Relaxed structures from a DFT study of cyclo[CH2CH2CH2CH2CH2CH2] adsorbed on Si-terminated hexagonal MoSi2(10-11)

They can include metastable forms and reference structures, such as a clean host or a free molecule. Learned potentials proposed many of the starting structures, and made any amorphous part.

A slab (C6H12Mo18Si42), relaxed in rev-vdW-DF2 with the first 27 atoms held:
78
Lattice="10.3614 0 0 -1.1248 10.3002 0 0 0 25" pbc="T T F"
Si 4.466 0.665 6
Si 9.451 2.389 6.018
Si 7.545 4.098 6
Si 2.169 5.822 6.018
Si 0.262 7.532 6
Si 5.248 9.255 6.018
Si 1.502 1.751 6.596
Si 4.58 5.184 6.596
Si 7.659 8.617 6.596
Si 7.383 1.099 7.139
Mo 5.476 2.832 7.148
Si 0.1 4.532 7.139
Mo 8.555 6.265 7.148
Si 3.179 7.965 7.139
Mo 1.273 9.699 7.148
Mo 9.818 0.487 7.717
Mo 2.536 3.92 7.717
Mo 5.614 7.354 7.717
Si 3.408 1.566 8.296
Mo 8.417 3.292 8.287
Si 6.487 4.999 8.296
Mo 1.134 6.726 8.287
Si -0.796 8.433 8.296
Mo 4.213 10.159 8.287
Si 0.491 2.657 8.839
Si 3.57 6.09 8.839
Si 6.649 9.524 8.839
Si 1.391 0.373 9.374
Si 6.365 2.105 9.43
Si 4.47 3.807 9.373
Si 9.443 5.538 9.431
Si 7.549 7.24 9.374
Si 2.16 8.971 9.431
Si 8.77 1.48 10.083
Si 1.486 4.915 10.086
Si 4.565 8.348 10.085
Mo 2.34 2.559 10.477
Mo 5.421 5.992 10.479
Mo 8.501 9.424 10.477
Si 4.275 0.841 10.59
Si 7.353 4.276 10.588
Si 0.071 7.707 10.591
Mo 6.705 0.192 11.179
Mo 9.781 3.624 11.18
Mo 2.499 7.059 11.181
Mo 5.258 3.055 11.612
Mo 8.338 6.488 11.616
Mo 1.056 9.921 11.615
Si 0.318 1.281 11.835
Si 3.396 4.714 11.835
Si 6.474 8.148 11.834
Si 7.659 2.407 12.226
Si 0.376 5.839 12.234
Si 3.456 9.272 12.233
Si 8.776 0.02 12.825
Si 3.223 1.736 12.82
Si 1.495 3.454 12.832
Si 6.306 5.171 12.826
Si 4.572 6.886 12.832
Si 9.385 8.607 12.827
H 5.7 0.731 14.669
H 7.587 2.518 14.941
H 5.056 3.24 15.068
H 7.854 0.196 15.795
C 5.716 0.606 15.77
H 3.695 1.385 15.983
C 7.538 2.336 16.036
H 4.304 9.86 15.971
C 5.107 3.03 16.153
C 7.134 0.88 16.278
C 4.703 1.572 16.392
H 8.552 2.529 16.423
H 6.815 4.352 16.415
C 6.529 3.312 16.648
H 4.389 3.713 16.636
H 7.181 0.666 17.363
H 4.639 1.383 17.48
H 6.559 3.217 17.75

A slab (C6H12Mo18Si42), relaxed in rev-vdW-DF2 with the first 27 atoms held:
78
Lattice="10.3614 0 0 -1.1248 10.3002 0 0 0 25" pbc="T T F"
Si 4.466 0.665 6
Si 9.451 2.389 6.018
Si 7.545 4.098 6
Si 2.169 5.822 6.018
Si 0.262 7.532 6
Si 5.248 9.255 6.018
Si 1.502 1.751 6.596
Si 4.58 5.184 6.596
Si 7.659 8.617 6.596
Si 7.383 1.099 7.139
Mo 5.476 2.832 7.148
Si 0.1 4.532 7.139
Mo 8.555 6.265 7.148
Si 3.179 7.965 7.139
Mo 1.273 9.699 7.148
Mo 9.818 0.487 7.717
Mo 2.536 3.92 7.717
Mo 5.614 7.354 7.717
Si 3.408 1.566 8.296
Mo 8.417 3.292 8.287
Si 6.487 4.999 8.296
Mo 1.134 6.726 8.287
Si -0.796 8.433 8.296
Mo 4.213 10.159 8.287
Si 0.491 2.657 8.839
Si 3.57 6.09 8.839
Si 6.649 9.524 8.839
Si 1.391 0.373 9.374
Si 6.364 2.105 9.43
Si 4.471 3.806 9.373
Si 9.443 5.539 9.43
Si 7.549 7.24 9.373
Si 2.16 8.972 9.431
Si 8.769 1.479 10.082
Si 1.486 4.915 10.086
Si 4.564 8.349 10.086
Mo 2.343 2.559 10.477
Mo 5.421 5.993 10.477
Mo 8.5 9.423 10.477
Si 4.274 0.841 10.591
Si 7.354 4.275 10.589
Si 0.071 7.707 10.591
Mo 6.703 0.193 11.181
Mo 9.783 3.624 11.176
Mo 2.499 7.059 11.181
Mo 5.26 3.055 11.613
Mo 8.337 6.487 11.615
Mo 1.055 9.923 11.617
Si 0.315 1.281 11.832
Si 3.398 4.715 11.831
Si 6.475 8.148 11.832
Si 7.662 2.407 12.227
Si 0.376 5.84 12.235
Si 3.455 9.276 12.235
Si 8.774 0.018 12.824
Si 3.227 1.742 12.829
Si 1.493 3.455 12.824
Si 6.303 5.172 12.822
Si 4.573 6.888 12.828
Si 9.383 8.605 12.828
H 8.841 4.34 14.627
H 10.023 2.025 14.946
H 7.393 2.188 14.949
C 8.851 4.447 15.729
H 0.639 4.124 15.843
H 6.678 4.385 15.851
H 8.915 5.53 15.932
C 9.984 2.21 16.037
C 7.458 2.363 16.043
C -0.286 3.718 16.289
C 7.549 3.87 16.293
H 8.617 0.548 16.353
H 0.494 1.691 16.468
H 6.529 1.952 16.471
C 8.681 1.624 16.591
H -0.216 3.903 17.377
H 7.505 4.062 17.381
H 8.687 1.703 17.694

A slab (C6H12Mo18Si42), relaxed in rev-vdW-DF2 with the first 27 atoms held:
78
Lattice="10.3614 0 0 -1.1248 10.3002 0 0 0 25" pbc="T T F"
Si 4.466 0.665 6
Si 9.451 2.389 6.018
Si 7.545 4.098 6
Si 2.169 5.822 6.018
Si 0.262 7.532 6
Si 5.248 9.255 6.018
Si 1.502 1.751 6.596
Si 4.58 5.184 6.596
Si 7.659 8.617 6.596
Si 7.383 1.099 7.139
Mo 5.476 2.832 7.148
Si 0.1 4.532 7.139
Mo 8.555 6.265 7.148
Si 3.179 7.965 7.139
Mo 1.273 9.699 7.148
Mo 9.818 0.487 7.717
Mo 2.536 3.92 7.717
Mo 5.614 7.354 7.717
Si 3.408 1.566 8.296
Mo 8.417 3.292 8.287
Si 6.487 4.999 8.296
Mo 1.134 6.726 8.287
Si -0.796 8.433 8.296
Mo 4.213 10.159 8.287
Si 0.491 2.657 8.839
Si 3.57 6.09 8.839
Si 6.649 9.524 8.839
Si 1.391 0.373 9.374
Si 6.365 2.105 9.43
Si 4.47 3.806 9.373
Si 9.444 5.539 9.431
Si 7.549 7.24 9.374
Si 2.161 8.971 9.431
Si 8.77 1.479 10.082
Si 1.486 4.915 10.086
Si 4.565 8.348 10.085
Mo 2.341 2.558 10.478
Mo 5.422 5.993 10.478
Mo 8.501 9.424 10.477
Si 4.275 0.841 10.59
Si 7.353 4.276 10.587
Si 0.071 7.707 10.591
Mo 6.705 0.192 11.179
Mo 9.782 3.624 11.178
Mo 2.5 7.059 11.182
Mo 5.259 3.055 11.612
Mo 8.338 6.488 11.615
Mo 1.056 9.921 11.615
Si 0.319 1.282 11.836
Si 3.396 4.713 11.834
Si 6.475 8.147 11.834
Si 7.66 2.408 12.225
Si 0.377 5.838 12.234
Si 3.457 9.273 12.233
Si 8.778 0.02 12.823
Si 3.225 1.737 12.823
Si 1.494 3.454 12.832
Si 6.308 5.172 12.824
Si 4.572 6.885 12.832
Si 9.384 8.606 12.826
H 5.873 0.77 14.673
H 7.734 2.592 14.908
H 5.188 3.271 15.036
H 8.043 0.29 15.799
C 5.897 0.663 15.775
H 3.865 1.411 15.986
C 7.692 2.428 16.006
H 4.505 9.916 15.994
C 5.25 3.081 16.124
C 7.313 0.969 16.274
C 4.871 1.621 16.388
H 8.705 2.644 16.384
H 6.936 4.437 16.354
C 6.669 3.397 16.606
H 4.523 3.761 16.599
H 7.367 0.775 17.361
H 4.816 1.447 17.479
H 6.707 3.321 17.709

A slab (C6H12Mo18Si42), relaxed in rev-vdW-DF2 with the first 27 atoms held:
78
Lattice="10.3614 0 0 -1.1248 10.3002 0 0 0 25" pbc="T T F"
Si 4.466 0.665 6
Si 9.451 2.389 6.018
Si 7.545 4.098 6
Si 2.169 5.822 6.018
Si 0.262 7.532 6
Si 5.248 9.255 6.018
Si 1.502 1.751 6.596
Si 4.58 5.184 6.596
Si 7.659 8.617 6.596
Si 7.383 1.099 7.139
Mo 5.476 2.832 7.148
Si 0.1 4.532 7.139
Mo 8.555 6.265 7.148
Si 3.179 7.965 7.139
Mo 1.273 9.699 7.148
Mo 9.818 0.487 7.717
Mo 2.536 3.92 7.717
Mo 5.614 7.354 7.717
Si 3.408 1.566 8.296
Mo 8.417 3.292 8.287
Si 6.487 4.999 8.296
Mo 1.134 6.726 8.287
Si -0.796 8.433 8.296
Mo 4.213 10.159 8.287
Si 0.491 2.657 8.839
Si 3.57 6.09 8.839
Si 6.649 9.524 8.839
Si 1.391 0.373 9.374
Si 6.364 2.105 9.431
Si 4.471 3.806 9.374
Si 9.443 5.538 9.43
Si 7.549 7.239 9.373
Si 2.161 8.972 9.43
Si 8.768 1.482 10.086
Si 1.487 4.912 10.081
Si 4.565 8.349 10.086
Mo 2.343 2.556 10.477
Mo 5.423 5.992 10.477
Mo 8.5 9.425 10.477
Si 4.275 0.84 10.591
Si 7.353 4.275 10.591
Si 0.071 7.709 10.589
Mo 6.703 0.192 11.182
Mo 9.783 3.625 11.181
Mo 2.501 7.056 11.176
Mo 5.258 3.056 11.617
Mo 8.339 6.488 11.614
Mo 1.055 9.92 11.615
Si 0.318 1.28 11.833
Si 3.393 4.713 11.832
Si 6.478 8.149 11.831
Si 7.659 2.409 12.235
Si 0.38 5.839 12.226
Si 3.455 9.272 12.235
Si 8.778 0.02 12.83
Si 3.226 1.738 12.827
Si 1.493 3.45 12.823
Si 6.306 5.176 12.829
Si 4.572 6.89 12.822
Si 9.384 8.606 12.823
H 1.519 7.63 14.617
H 0.247 5.37 14.973
H 2.877 5.419 14.973
C 1.516 7.753 15.718
H -0.645 7.516 15.832
H 3.684 7.603 15.837
H 1.492 8.839 15.905
C 0.294 5.568 16.064
C 2.823 5.618 16.061
C 0.262 7.082 16.287
C 2.793 7.131 16.289
H 1.593 3.858 16.407
H 9.761 5.09 16.497
H 3.733 5.177 16.5
C 1.571 4.939 16.626
H 0.198 7.288 17.372
H 2.848 7.339 17.374
H 1.568 5.039 17.727

A slab (C6H12Mo18Si42), relaxed in rev-vdW-DF2 with the first 27 atoms held:
78
Lattice="10.3614 0 0 -1.1248 10.3002 0 0 0 25" pbc="T T F"
Si 4.466 0.665 6
Si 9.451 2.389 6.018
Si 7.545 4.098 6
Si 2.169 5.822 6.018
Si 0.262 7.532 6
Si 5.248 9.255 6.018
Si 1.502 1.751 6.596
Si 4.58 5.184 6.596
Si 7.659 8.617 6.596
Si 7.383 1.099 7.139
Mo 5.476 2.832 7.148
Si 0.1 4.532 7.139
Mo 8.555 6.265 7.148
Si 3.179 7.965 7.139
Mo 1.273 9.699 7.148
Mo 9.818 0.487 7.717
Mo 2.536 3.92 7.717
Mo 5.614 7.354 7.717
Si 3.408 1.566 8.296
Mo 8.417 3.292 8.287
Si 6.487 4.999 8.296
Mo 1.134 6.726 8.287
Si -0.796 8.433 8.296
Mo 4.213 10.159 8.287
Si 0.491 2.657 8.839
Si 3.57 6.09 8.839
Si 6.649 9.524 8.839
Si 1.391 0.373 9.373
Si 6.364 2.105 9.431
Si 4.47 3.806 9.374
Si 9.443 5.538 9.43
Si 7.549 7.24 9.373
Si 2.161 8.972 9.43
Si 8.767 1.482 10.086
Si 1.486 4.912 10.081
Si 4.564 8.349 10.086
Mo 2.342 2.557 10.477
Mo 5.422 5.992 10.478
Mo 8.499 9.426 10.476
Si 4.274 0.84 10.592
Si 7.353 4.275 10.591
Si 0.071 7.709 10.589
Mo 6.702 0.192 11.182
Mo 9.782 3.626 11.181
Mo 2.5 7.057 11.176
Mo 5.258 3.056 11.617
Mo 8.339 6.489 11.613
Mo 1.054 9.921 11.614
Si 0.317 1.28 11.833
Si 3.393 4.714 11.833
Si 6.476 8.148 11.831
Si 7.658 2.409 12.234
Si 0.38 5.84 12.226
Si 3.454 9.272 12.236
Si 8.776 0.021 12.829
Si 3.224 1.738 12.827
Si 1.492 3.452 12.823
Si 6.306 5.175 12.829
Si 4.569 6.889 12.825
Si 9.381 8.607 12.82
H 1.41 7.753 14.635
H 0.037 5.546 14.935
H 2.671 5.482 14.943
C 1.408 7.853 15.738
H -0.762 7.708 15.846
H 3.567 7.607 15.856
H 1.431 8.935 15.948
C 0.091 5.717 16.031
C 2.62 5.657 16.036
H 1.315 3.944 16.335
C 0.125 7.224 16.291
C 2.656 7.165 16.298
H 3.509 5.167 16.467
H 9.537 5.269 16.452
C 1.339 5.019 16.58
H 2.717 7.346 17.387
H 0.069 7.407 17.38
H 1.337 5.091 17.683
